Relaxed point defects in RbK3Se4Cu4 (P-3m1)

Each is one defect in a periodic cell, named by the atoms that it adds and removes. Nearby atoms may have rearranged, and its site needn't be the most stable one. Unless it was free, the lattice is the bulk crystal's, which may come from another functional.

Se in place of one Rb atom (Cu28K21Rb6Se29, charge -3), relaxed in r2SCAN:
84
Lattice="8.3263 7.2108 0 10.4078 -3.6054 0 4.1631 0 -19.6449" pbc="T T T"
Rb 8.328 -0.045 -19.626
Rb 14.396 3.798 -19.506
Cu 12.393 6.35 -17.745
Se 10.427 -1.315 -17.115
Cu 6.067 0.951 -17.135
Cu 10.386 1.115 -17.135
Cu 18.666 1.087 -17.114
Se 12.459 2.242 -17.098
Se 8.289 2.3 -17.111
Se 16.621 2.309 -17.123
Cu 12.572 -2.508 -17.004
Cu 14.551 1.119 -17.043
Cu 16.683 4.73 -17.01
Se 20.71 2.329 -16.779
Se 14.562 -1.257 -16.749
Se 14.651 5.86 -16.536
K 10.494 3.5 -14.796
K 12.414 -0.074 -14.7
K 16.706 -0.11 -14.714
K 8.402 0.013 -14.68
K 14.475 3.397 -14.71
K 18.64 3.571 -14.684
K 4.146 -0.1 -14.575
Se 12.462 -2.46 -12.191
Cu 10.38 -1.27 -12.203
Cu 14.548 -1.275 -12.215
Se 14.547 1.139 -12.195
Se 6.234 1.15 -12.182
Se 10.394 1.152 -12.197
Cu 8.31 2.332 -12.227
Cu 12.468 2.324 -12.207
Cu 16.618 2.326 -12.223
Se 8.305 4.746 -12.234
Se 12.473 4.744 -12.186
Se 16.635 4.748 -12.194
Cu 10.378 5.923 -12.235
Cu 14.557 5.932 -12.237
K 4.14 -0.041 -9.823
K 8.287 -0.04 -9.822
K 12.464 -0.044 -9.817
K 6.222 3.57 -9.827
K 10.373 3.57 -9.83
K 14.544 3.58 -9.826
K 18.707 3.562 -9.823
Se 10.368 -1.215 -7.468
Se 14.536 -1.22 -7.452
Se 12.456 2.395 -7.461
Se 16.608 2.387 -7.462
Se 10.374 5.976 -7.471
Cu 12.464 -2.412 -7.404
Se 6.209 -1.22 -7.428
Cu 6.212 1.205 -7.426
Cu 10.371 1.218 -7.44
Cu 14.544 1.199 -7.449
Se 8.287 2.388 -7.448
Cu 8.291 4.794 -7.421
Cu 12.466 4.807 -7.43
Cu 16.611 4.816 -7.423
K 18.65 3.54 -5.061
K 4.186 -0.102 -4.98
K 8.278 0.09 -4.977
K 12.427 0.129 -5.003
K 14.516 3.503 -4.857
K 6.101 3.664 -4.89
K 10.419 3.65 -4.899
Se 12.497 -2.355 -3.137
Se 8.243 -2.313 -2.898
Se 8.244 4.773 -2.875
Cu 10.419 -1.255 -2.748
Cu 4.103 2.416 -2.67
Cu 6.122 -1.189 -2.562
Se 6.192 1.225 -2.551
Se 10.345 1.192 -2.593
Cu 8.282 2.388 -2.604
Se 14.461 1.181 -2.54
Cu 12.411 2.376 -2.494
Se 12.396 4.818 -2.507
Cu 10.163 6.15 -2.38
Cu 18.17 3.58 -1.803
Rb 12.34 -0.313 -0.058
Rb 14.818 3.508 -0.092
Rb 8.465 -0.253 -0.02
Se 0.883 -0.074 -0.019
Rb 6.407 3.881 -0.03

Se in place of one Rb atom (Cu28K21Rb6Se29, charge -2, atomic moments summing to 0.8 μB), relaxed in r2SCAN:
84
Lattice="8.3263 7.2108 0 10.4078 -3.6054 0 4.1631 0 -19.6449" pbc="T T T"
Rb 16.665 -0.102 -19.557
Rb 12.524 -0.029 -19.601
Rb 10.552 3.771 -19.63
Cu 5.243 0.711 -17.619
Se 10.449 -1.178 -17.097
Cu 10.438 1.25 -17.117
Se 8.401 2.431 -17.104
Se 12.534 2.418 -17.055
Se 16.723 2.43 -17.109
Cu 16.735 4.834 -17.093
Cu 12.635 -2.384 -17.042
Cu 18.809 1.207 -17.038
Cu 14.638 1.298 -17.023
Cu 12.483 4.837 -16.998
Se 14.592 5.928 -16.889
Se 20.843 2.424 -16.841
Se 14.55 -1.055 -16.594
K 8.296 0.088 -14.782
K 16.804 -0.018 -14.706
K 10.446 3.578 -14.678
K 14.606 3.566 -14.665
K 18.759 3.655 -14.692
K 4.198 -0.01 -14.59
K 12.39 0.049 -14.635
Cu 14.582 -1.205 -12.25
Se 12.506 -2.4 -12.195
Cu 6.268 -1.235 -12.228
Cu 10.417 -1.218 -12.227
Se 6.266 1.196 -12.21
Se 10.414 1.201 -12.198
Se 14.587 1.208 -12.216
Cu 8.337 2.388 -12.212
Cu 12.496 2.381 -12.212
Cu 16.666 2.384 -12.235
Se 8.346 4.807 -12.215
Se 12.508 4.803 -12.197
Se 16.677 4.807 -12.243
Cu 10.415 5.992 -12.222
K 4.186 -0.009 -9.831
K 8.339 -0.018 -9.83
K 12.518 -0.019 -9.831
K 6.263 3.584 -9.833
K 10.425 3.596 -9.832
K 14.602 3.598 -9.833
K 18.752 3.596 -9.834
Se 10.431 -1.217 -7.469
Se 16.676 2.375 -7.462
Cu 12.519 4.793 -7.452
Se 10.438 5.98 -7.462
Cu 12.52 -2.404 -7.422
Se 6.271 -1.227 -7.444
Se 14.591 -1.225 -7.43
Cu 6.273 1.195 -7.424
Cu 10.43 1.211 -7.448
Cu 14.601 1.196 -7.436
Se 8.351 2.385 -7.433
Se 12.509 2.375 -7.45
Cu 8.356 4.799 -7.443
Cu 16.685 4.797 -7.427
K 18.821 3.575 -5.087
K 8.409 0.027 -5.004
K 12.473 0.004 -4.953
K 6.219 3.545 -5.005
K 14.538 3.514 -5.009
K 4.193 -0.145 -4.935
K 10.521 3.628 -4.902
Se 8.327 -2.413 -3.039
Se 2.167 1.168 -2.883
Se 8.314 4.673 -2.84
Cu 6.268 -1.291 -2.658
Cu 16.782 2.438 -2.674
Se 6.281 1.122 -2.582
Se 14.656 1.147 -2.577
Cu 8.379 2.266 -2.582
Cu 4.233 2.365 -2.6
Se 10.466 1.116 -2.527
Cu 12.56 2.325 -2.515
Se 12.583 4.705 -2.545
Cu 10.438 -1.447 -2.292
Cu 8.824 6.741 -1.841
Rb 3.862 -0.001 -0.057
Rb 10.379 3.814 -0.077
Se 10.325 -2.775 -0.033
Rb 14.947 3.645 -0.039

Se in place of one K atom (Cu28K20Rb7Se29, charge -1, atomic moments summing to 1.6 μB), loosely relaxed in r2SCAN:
84
Lattice="8.3263 7.2108 0 10.4078 -3.6054 0 4.1631 0 -19.6449" pbc="T T T"
Rb 12.408 -0.024 -19.588
Rb 18.683 3.745 -19.633
Se 20.714 2.438 -17.399
Se 14.581 6.026 -17.348
Se 14.609 -1.066 -17.219
Cu 6.13 1.168 -17.083
Cu 18.674 1.211 -17.084
Se 8.252 2.44 -17.05
Cu 16.633 4.875 -17.082
Se 10.305 -1.097 -17.049
Cu 10.357 1.262 -17.017
Cu 14.521 1.343 -17.025
Se 12.441 2.493 -17.013
Se 16.626 2.473 -17.035
Cu 12.422 5.056 -16.731
Cu 13.997 -3.146 -16.292
K 19.009 3.671 -14.786
K 12.503 -0.161 -14.728
K 8.107 -0.003 -14.673
K 16.592 -0.062 -14.648
K 10.397 3.602 -14.641
K 14.491 3.693 -14.615
Se 12.364 6.251 -14.507
Cu 10.796 6.079 -12.579
Cu 5.99 -1.167 -12.361
Cu 10.354 -1.235 -12.264
Se 10.388 1.172 -12.267
Se 14.615 1.195 -12.259
Cu 16.714 2.429 -12.321
Se 16.585 4.837 -12.311
Se 8.417 4.87 -12.305
Cu 14.56 -1.223 -12.237
Cu 12.492 2.297 -12.171
Cu 8.331 2.452 -12.233
Se 12.46 -2.352 -12.118
Se 6.264 1.248 -12.117
Se 12.519 4.613 -11.684
K 8.29 -0.032 -9.873
K 18.766 3.588 -9.89
K 4.15 0.036 -9.808
K 12.486 0.032 -9.829
K 16.661 0.042 -9.848
K 10.299 3.588 -9.793
K 14.704 3.576 -9.784
Cu 12.485 -2.368 -7.423
Se 6.233 -1.192 -7.398
Se 10.398 -1.192 -7.43
Se 14.565 -1.186 -7.406
Cu 6.243 1.226 -7.414
Cu 10.406 1.226 -7.416
Cu 14.574 1.229 -7.402
Se 8.318 2.406 -7.402
Se 12.483 2.411 -7.403
Se 16.657 2.42 -7.395
Cu 8.328 4.83 -7.398
Cu 12.48 4.828 -7.433
Cu 16.652 4.852 -7.406
Se 10.396 6.024 -7.403
K 4.144 0.016 -5.018
K 8.313 0.024 -5.011
K 12.464 0.031 -5.008
K 6.225 3.631 -5.007
K 10.398 3.622 -5.007
K 14.546 3.628 -5.011
K 18.712 3.639 -5.013
Se 8.294 -2.363 -2.63
Cu 6.205 -1.193 -2.624
Cu 10.367 -1.178 -2.601
Se 2.049 1.246 -2.627
Se 6.22 1.225 -2.624
Se 10.385 1.237 -2.589
Se 14.548 1.238 -2.604
Cu 4.134 2.423 -2.623
Cu 8.295 2.402 -2.599
Cu 12.464 2.421 -2.588
Cu 16.613 2.426 -2.615
Se 8.293 4.835 -2.632
Se 12.454 4.84 -2.61
Cu 10.371 6.029 -2.619
Rb 10.344 -3.563 -0.076
Rb 4.157 0.088 -0.035
Rb 12.506 0.066 -0.023
Rb 6.254 3.582 -0.008
Rb 10.328 3.615 -0.004

Se in place of one K atom (Cu28K20Rb7Se29, charge -3), loosely relaxed in r2SCAN:
84
Lattice="8.3263 7.2108 0 10.4078 -3.6054 0 4.1631 0 -19.6449" pbc="T T T"
Rb 14.557 -3.591 -19.633
Rb 8.285 0.02 -19.638
Rb 12.46 0.008 -19.64
Rb 16.628 -0.01 -19.634
Rb 10.391 3.62 -19.639
Cu 12.493 -2.378 -17.06
Se 10.407 -1.196 -17.099
Se 14.557 -1.175 -17.088
Cu 10.412 1.235 -17.064
Cu 14.554 1.248 -17.074
Cu 18.727 1.232 -17.074
Se 8.328 2.423 -17.098
Se 16.637 2.43 -17.102
Se 20.801 2.41 -17.085
Cu 12.485 4.834 -17.053
Cu 16.639 4.837 -17.095
Se 14.557 6.027 -17.091
Cu 6.247 1.253 -16.965
Se 12.477 2.418 -17.046
K 8.482 -0.131 -14.651
K 4.09 -0.024 -14.649
K 16.582 0.233 -14.624
K 10.35 3.585 -14.577
K 18.674 3.595 -14.556
K 12.574 0.011 -14.509
K 14.572 3.701 -14.497
Se 6.396 1.304 -13.055
Se 12.438 -2.403 -12.411
Cu 8.35 2.421 -12.352
Se 12.429 4.775 -12.394
Cu 10.361 -1.253 -12.215
Se 10.42 1.188 -12.177
Cu 12.51 2.371 -12.185
Se 8.296 4.844 -12.172
Cu 10.401 6.019 -12.225
Se 14.564 1.149 -12.121
Cu 16.59 2.452 -12.106
Se 16.566 4.863 -12.137
Cu 14.719 -1.533 -11.995
Cu 5.944 -0.864 -11.988
Se 5.005 0.56 -10.068
K 16.597 -0.023 -9.787
K 8.233 0.053 -9.825
K 10.451 3.694 -9.818
K 14.434 3.842 -9.782
K 18.9 3.681 -9.714
K 12.664 -0.373 -9.648
Cu 3.6 -0.171 -8.438
Cu 5.895 1.058 -7.709
Cu 10.333 1.243 -7.459
Cu 8.225 4.755 -7.454
Se 10.306 -1.146 -7.415
Se 8.228 2.379 -7.449
Se 12.452 2.378 -7.409
Se 16.633 2.459 -7.435
Cu 14.583 1.233 -7.336
Cu 12.457 4.793 -7.314
Cu 16.614 4.869 -7.35
Se 10.327 5.923 -7.188
Se 6.199 -1.291 -7.019
Se 14.521 -1.095 -6.983
K 12.338 -0.035 -5.086
K 8.246 0.089 -5.076
K 18.732 3.712 -5.133
K 4.077 0.042 -5.004
K 10.359 3.538 -5.047
K 14.536 3.499 -4.997
K 6.287 3.608 -5.041
Se 8.293 -2.404 -2.568
Cu 6.205 -1.22 -2.585
Cu 10.35 -1.209 -2.573
Se 2.027 1.212 -2.552
Se 10.366 1.211 -2.554
Cu 4.111 2.397 -2.584
Cu 8.273 2.382 -2.565
Cu 12.446 2.379 -2.566
Cu 16.623 2.385 -2.581
Se 8.299 4.812 -2.577
Se 12.455 4.803 -2.551
Cu 10.374 5.995 -2.585
Se 6.2 1.204 -2.532
Se 14.535 1.204 -2.53
Rb 10.371 3.615 0
Rb 14.551 3.624 -0.005

Se in place of one K atom (Cu28K20Rb7Se29, charge -2, atomic moments summing to 0.8 μB), loosely relaxed in r2SCAN:
84
Lattice="8.3263 7.2108 0 10.4078 -3.6054 0 4.1631 0 -19.6449" pbc="T T T"
Rb 14.553 -3.59 -19.64
Rb 8.289 0.016 -19.639
Rb 12.461 0.01 -19.642
Rb 16.628 -0.003 -19.639
Rb 10.389 3.619 -19.64
Cu 12.491 -2.379 -17.061
Se 10.405 -1.194 -17.089
Se 14.553 -1.174 -17.078
Cu 10.407 1.237 -17.057
Cu 18.724 1.231 -17.068
Cu 14.552 1.251 -17.068
Se 8.32 2.421 -17.078
Se 16.635 2.431 -17.089
Se 20.8 2.409 -17.075
Cu 12.484 4.835 -17.054
Cu 16.637 4.84 -17.088
Se 14.555 6.03 -17.078
Cu 6.238 1.254 -17.009
Se 12.474 2.418 -17.037
K 8.455 -0.101 -14.672
K 4.094 -0.018 -14.664
K 16.593 0.2 -14.652
K 10.37 3.596 -14.602
K 18.682 3.609 -14.587
K 12.556 0.001 -14.541
K 14.558 3.693 -14.53
Se 6.401 1.308 -12.962
Se 12.435 -2.404 -12.366
Cu 8.375 2.446 -12.329
Se 12.433 4.77 -12.328
Cu 10.355 -1.241 -12.217
Se 10.428 1.197 -12.179
Cu 12.529 2.361 -12.174
Se 8.299 4.856 -12.193
Se 16.555 4.866 -12.164
Cu 10.399 6.019 -12.226
Se 14.572 1.132 -12.129
Cu 16.587 2.456 -12.13
Cu 14.713 -1.538 -11.967
Cu 5.896 -0.836 -11.948
Se 4.99 0.578 -10.055
K 8.256 0.048 -9.824
K 16.613 -0.005 -9.789
K 10.442 3.679 -9.801
K 14.465 3.797 -9.777
K 12.606 -0.318 -9.668
K 18.89 3.676 -9.704
Cu 3.573 -0.18 -8.449
Cu 5.907 1.055 -7.704
Cu 8.317 -2.337 -7.363
Se 10.323 -1.139 -7.408
Cu 10.328 1.247 -7.444
Cu 14.59 1.244 -7.358
Se 8.216 2.373 -7.441
Se 12.453 2.37 -7.393
Se 16.634 2.464 -7.422
Cu 8.217 4.749 -7.442
Cu 12.466 4.782 -7.331
Se 10.328 5.899 -7.188
Se 6.209 -1.289 -7.101
Se 14.516 -1.107 -7.103
K 12.366 -0.052 -5.07
K 18.733 3.698 -5.093
K 4.077 0.043 -4.999
K 8.255 0.066 -5.049
K 10.358 3.532 -5.015
K 14.542 3.528 -4.981
K 6.258 3.605 -5.023
Se 8.295 -2.405 -2.574
Cu 6.207 -1.219 -2.581
Cu 10.357 -1.212 -2.574
Se 2.034 1.208 -2.555
Se 10.37 1.206 -2.56
Se 14.536 1.201 -2.551
Cu 4.116 2.392 -2.57
Cu 8.277 2.38 -2.571
Cu 12.447 2.38 -2.572
Cu 16.626 2.381 -2.586
Se 8.3 4.809 -2.583
Se 12.459 4.805 -2.562
Cu 10.376 5.99 -2.583
Se 6.204 1.203 -2.546
Rb 10.372 3.617 -0.002
Rb 14.551 3.619 -0.008

Rb in place of one Se atom (Cu28K21Rb8Se27, charge +1), loosely relaxed in r2SCAN:
84
Lattice="8.3263 7.2108 0 10.4078 -3.6054 0 4.1631 0 -19.6449" pbc="T T T"
Cu 12.08 -2.755 -17.117
Se 10.414 -1.219 -17.054
Cu 6.344 0.998 -17.144
Cu 18.853 1.002 -17.066
Cu 10.382 1.136 -17.068
Se 8.335 2.274 -17.055
Cu 14.642 2.288 -17.145
Se 16.883 2.329 -17.059
Se 12.388 2.404 -17.077
Cu 16.735 4.689 -17.065
Cu 12.586 4.788 -17.072
Se 14.673 5.851 -17.061
Se 10.454 5.845 -17.046
Rb 14.32 -0.624 -16.755
K 4.193 -0.152 -14.584
K 8.283 -0.036 -14.586
K 16.869 0.017 -14.51
K 10.42 3.577 -14.542
K 18.721 3.57 -14.527
K 12.229 0.088 -14.425
K 14.589 3.679 -14.441
Cu 14.571 -1.222 -12.309
Se 14.564 1.192 -12.286
Se 12.491 -2.396 -12.247
Se 6.245 1.198 -12.218
Cu 12.478 2.387 -12.157
Cu 16.645 2.372 -12.17
Se 12.488 4.806 -12.152
Se 16.653 4.801 -12.154
Cu 10.409 6.003 -12.176
Cu 6.243 -1.214 -12.144
Cu 10.389 -1.227 -12.142
Se 10.381 1.209 -12.106
Cu 8.313 2.388 -12.145
Se 8.342 4.813 -12.141
K 4.162 0.022 -9.793
K 8.311 0.005 -9.763
K 12.515 -0.012 -9.793
K 16.632 -0.009 -9.795
K 10.409 3.616 -9.759
K 14.572 3.598 -9.772
K 18.743 3.611 -9.773
Cu 12.497 -2.385 -7.423
Se 6.242 -1.197 -7.424
Se 10.413 -1.196 -7.429
Se 14.571 -1.2 -7.429
Cu 6.253 1.224 -7.418
Cu 10.414 1.227 -7.431
Cu 14.585 1.215 -7.428
Se 8.328 2.404 -7.424
Se 12.496 2.404 -7.427
Se 16.656 2.412 -7.433
Cu 8.332 4.822 -7.426
Cu 12.49 4.83 -7.416
Cu 16.659 4.84 -7.424
Se 10.406 6.013 -7.422
K 4.164 0.005 -5.069
K 8.336 -0.005 -5.052
K 12.48 -0.002 -5.053
K 6.243 3.613 -5.07
K 10.409 3.602 -5.069
K 14.582 3.608 -5.065
K 18.726 3.622 -5.057
Cu 6.237 -1.212 -2.686
Se 2.082 1.204 -2.658
Se 6.239 1.206 -2.687
Se 14.578 1.199 -2.685
Cu 4.159 2.377 -2.679
Cu 8.318 2.388 -2.69
Cu 12.485 2.382 -2.686
Cu 16.659 2.38 -2.683
Se 8.333 4.807 -2.71
Se 12.502 4.808 -2.704
Cu 10.417 6.007 -2.701
Se 8.326 -2.405 -2.641
Cu 10.409 -1.227 -2.62
Se 10.408 1.198 -2.631
Rb 10.418 3.694 -0.259
Rb 8.223 0.043 -0.176
Rb 14.562 3.578 -0.156
Rb 4.135 -0.031 -0.093
Rb 12.592 0.003 -0.125
Rb 6.248 3.59 -0.122
Rb 8.329 7.109 -0.095

Rb in place of one Se atom (Cu28K21Rb8Se27, charge +3), relaxed in r2SCAN:
84
Lattice="8.3263 7.2108 0 10.4078 -3.6054 0 4.1631 0 -19.6449" pbc="T T T"
Cu 11.753 -2.812 -17.094
Se 10.342 -1.086 -17.066
Cu 6.916 0.786 -17.098
Cu 10.317 1.276 -17.076
Cu 18.795 1.272 -17.063
Cu 14.556 2.005 -17.086
Se 12.363 2.412 -17.064
Se 16.751 2.407 -17.064
Se 8.329 2.511 -17.067
Cu 12.541 4.774 -17.066
Cu 16.736 4.778 -17.063
Se 10.482 5.917 -17.064
Se 14.596 5.861 -17.066
Rb 14.534 -1.206 -16.859
K 10.406 3.609 -14.456
K 4.171 -0.227 -14.426
K 8.378 -0.042 -14.416
K 12.294 0.123 -14.437
K 16.837 0.106 -14.438
K 18.667 3.586 -14.4
K 14.588 3.676 -14.409
Se 12.494 -2.389 -12.291
Cu 14.573 -1.22 -12.322
Se 6.241 1.199 -12.289
Se 14.562 1.193 -12.293
Cu 6.251 -1.225 -12.129
Cu 10.402 -1.212 -12.134
Se 10.387 1.219 -12.116
Cu 8.307 2.397 -12.143
Cu 12.481 2.385 -12.142
Cu 16.634 2.382 -12.134
Se 8.337 4.818 -12.118
Se 12.487 4.798 -12.12
Se 16.656 4.803 -12.119
Cu 10.401 6.004 -12.14
K 4.164 0.027 -9.774
K 12.513 -0.011 -9.774
K 6.219 3.59 -9.773
K 8.312 0.012 -9.745
K 10.411 3.611 -9.734
K 14.566 3.592 -9.74
K 18.746 3.617 -9.744
Cu 12.494 -2.39 -7.422
Se 6.243 -1.193 -7.427
Se 10.413 -1.192 -7.429
Se 14.568 -1.198 -7.43
Cu 6.248 1.221 -7.416
Cu 10.412 1.225 -7.432
Cu 14.583 1.209 -7.424
Se 8.326 2.405 -7.427
Se 12.496 2.405 -7.422
Se 16.657 2.412 -7.433
Cu 8.33 4.817 -7.429
Cu 12.487 4.825 -7.42
Cu 16.658 4.833 -7.425
Se 10.406 6.015 -7.424
K 4.161 0.005 -5.094
K 8.342 -0.006 -5.075
K 12.474 -0.009 -5.077
K 6.25 3.61 -5.096
K 10.403 3.598 -5.094
K 14.584 3.611 -5.094
K 18.728 3.622 -5.076
Cu 6.245 -1.214 -2.721
Se 6.249 1.208 -2.706
Se 14.578 1.195 -2.708
Cu 4.166 2.377 -2.703
Cu 8.325 2.389 -2.693
Cu 12.482 2.376 -2.721
Cu 16.656 2.372 -2.69
Se 8.339 4.804 -2.697
Se 12.498 4.801 -2.733
Cu 10.422 6.001 -2.71
Se 8.33 -2.408 -2.607
Cu 10.407 -1.227 -2.602
Se 2.082 1.207 -2.613
Se 10.408 1.194 -2.608
Rb 4.211 -0.047 -0.253
Rb 14.507 3.588 -0.27
Rb 10.43 3.667 -0.257
Rb 8.207 0.075 -0.222
Rb 12.608 0.065 -0.223
Rb 6.239 3.609 -0.199
Rb 8.332 7.078 -0.219

Rb in place of one Se atom (Cu28K21Rb8Se27, charge -1), relaxed in r2SCAN:
84
Lattice="8.3263 7.2108 0 10.4078 -3.6054 0 4.1631 0 -19.6449" pbc="T T T"
Rb 4.188 0.021 -19.612
Rb 12.503 0.023 -19.602
Rb 16.689 -0.005 -19.638
Rb 8.335 0.053 -19.632
Rb 10.397 3.602 -19.629
Rb 14.572 3.618 -19.59
Rb 18.757 3.615 -19.594
Cu 12.5 -2.38 -17.052
Cu 6.256 1.231 -17.054
Cu 10.426 1.233 -17.058
Se 10.415 -1.185 -17.038
Se 14.578 -1.197 -17.039
Cu 14.589 1.219 -17.049
Cu 18.747 1.229 -17.05
Se 8.336 2.417 -17.043
Se 12.502 2.416 -17.034
Se 16.66 2.407 -17.046
Se 20.828 2.412 -17.041
Cu 12.5 4.841 -17.05
Cu 16.675 4.824 -17.044
Se 14.588 6.02 -17.043
K 4.188 0.023 -14.67
K 8.337 0.023 -14.685
K 12.513 0.007 -14.677
K 16.659 -0.007 -14.682
K 10.421 3.608 -14.688
K 14.583 3.621 -14.692
K 18.755 3.621 -14.691
Cu 16.658 2.378 -12.352
Se 12.532 -2.382 -12.276
Cu 6.27 -1.203 -12.297
Cu 10.431 -1.195 -12.303
Se 6.269 1.213 -12.29
Se 10.421 1.219 -12.299
Se 14.59 1.219 -12.322
Cu 8.337 2.392 -12.289
Cu 12.509 2.389 -12.317
Se 8.354 4.8 -12.344
Se 12.522 4.806 -12.299
Se 16.667 4.824 -12.346
Cu 10.437 5.998 -12.322
Cu 14.599 -1.191 -12.242
K 18.713 3.582 -10.182
K 4.278 -0.087 -9.91
K 12.466 0.14 -9.903
K 10.451 3.649 -9.852
K 14.642 3.555 -9.854
K 8.365 0.05 -9.822
K 6.287 3.605 -9.811
Cu 14.619 1.224 -7.585
Se 16.755 2.422 -7.465
Se 10.534 5.98 -7.466
Cu 8.486 -2.393 -7.438
Se 6.396 -1.204 -7.442
Se 10.472 -0.998 -7.435
Cu 6.383 1.196 -7.362
Cu 10.438 1.42 -7.418
Se 8.374 2.498 -7.431
Se 12.532 2.475 -7.379
Cu 19.028 3.793 -7.428
Cu 12.696 4.807 -7.404
Cu 8.414 4.87 -7.449
Rb 13.626 -1.75 -7.02
K 8.355 0.051 -4.991
K 6.294 3.649 -5.049
K 14.672 3.559 -5.005
K 10.417 3.689 -4.972
K 4.361 -0.269 -4.851
K 12.383 0.281 -4.859
K 18.691 3.593 -4.66
Cu 4.207 2.395 -2.691
Se 2.122 1.238 -2.648
Se 8.353 -2.379 -2.493
Cu 6.28 -1.215 -2.483
Cu 10.438 -1.172 -2.511
Se 6.283 1.206 -2.54
Se 14.585 1.212 -2.547
Se 10.41 1.251 -2.492
Cu 8.326 2.422 -2.526
Cu 12.506 2.426 -2.489
Cu 16.647 2.396 -2.498
Se 8.34 4.824 -2.498
Se 12.515 4.813 -2.461
Cu 10.43 6.019 -2.505

Rb in place of one Se atom (Cu28K21Rb8Se27, charge +2, atomic moments summing to 0.6 μB), loosely relaxed in r2SCAN:
84
Lattice="8.3263 7.2108 0 10.4078 -3.6054 0 4.1631 0 -19.6449" pbc="T T T"
Cu 6.512 0.993 -17.169
Se 10.392 -1.133 -17.061
Cu 18.871 1.108 -17.074
Cu 10.399 1.235 -17.058
Cu 14.654 2.107 -17.109
Se 12.433 2.396 -17.07
Se 16.868 2.377 -17.063
Cu 20.126 4.351 -17.108
Cu 12.621 4.771 -17.08
Cu 16.746 4.758 -17.051
Se 10.515 5.865 -17.057
Se 8.378 2.369 -17.033
Se 14.668 5.887 -17.046
Rb 14.189 -0.912 -16.748
K 4.213 -0.189 -14.509
K 8.319 -0.015 -14.52
K 16.854 0.055 -14.498
K 10.417 3.602 -14.489
K 12.229 0.142 -14.384
K 18.674 3.572 -14.439
K 14.592 3.688 -14.431
Se 12.496 -2.392 -12.298
Cu 14.575 -1.218 -12.317
Se 6.238 1.201 -12.255
Se 14.562 1.196 -12.306
Cu 10.401 6.004 -12.163
Cu 6.256 -1.221 -12.137
Cu 10.394 -1.215 -12.14
Se 10.377 1.217 -12.112
Cu 8.302 2.399 -12.143
Cu 12.477 2.391 -12.142
Cu 16.631 2.386 -12.149
Se 8.329 4.816 -12.142
Se 12.488 4.807 -12.145
Se 16.656 4.807 -12.14
K 4.156 0.02 -9.777
K 12.509 -0.016 -9.777
K 16.627 -0.012 -9.775
K 18.744 3.609 -9.753
K 8.307 0.007 -9.747
K 10.407 3.616 -9.744
K 14.563 3.593 -9.749
Cu 12.493 -2.388 -7.419
Se 6.236 -1.201 -7.423
Se 10.409 -1.198 -7.431
Se 14.568 -1.204 -7.426
Cu 6.248 1.217 -7.413
Cu 10.412 1.223 -7.434
Cu 14.58 1.211 -7.425
Se 8.323 2.401 -7.425
Se 12.492 2.399 -7.425
Se 16.653 2.409 -7.435
Cu 8.329 4.817 -7.429
Cu 12.486 4.822 -7.418
Cu 16.653 4.841 -7.422
Se 10.403 6.01 -7.421
K 4.16 -0.003 -5.081
K 8.34 -0.009 -5.064
K 12.474 -0.009 -5.071
K 6.25 3.608 -5.084
K 10.403 3.597 -5.081
K 14.585 3.606 -5.081
K 18.724 3.617 -5.069
Cu 6.246 -1.217 -2.703
Se 6.248 1.202 -2.687
Se 14.585 1.189 -2.694
Cu 4.168 2.376 -2.698
Cu 8.326 2.384 -2.685
Cu 12.494 2.366 -2.707
Cu 16.661 2.372 -2.681
Se 8.341 4.804 -2.69
Se 12.504 4.8 -2.709
Cu 10.429 6.004 -2.709
Se 8.337 -2.408 -2.613
Cu 10.419 -1.221 -2.625
Se 2.089 1.203 -2.643
Se 10.414 1.196 -2.608
Rb 14.526 3.569 -0.252
Rb 10.441 3.686 -0.259
Rb 4.164 -0.019 -0.171
Rb 12.606 0.014 -0.165
Rb 8.227 0.055 -0.245
Rb 6.248 3.598 -0.175
Rb 8.356 7.105 -0.166
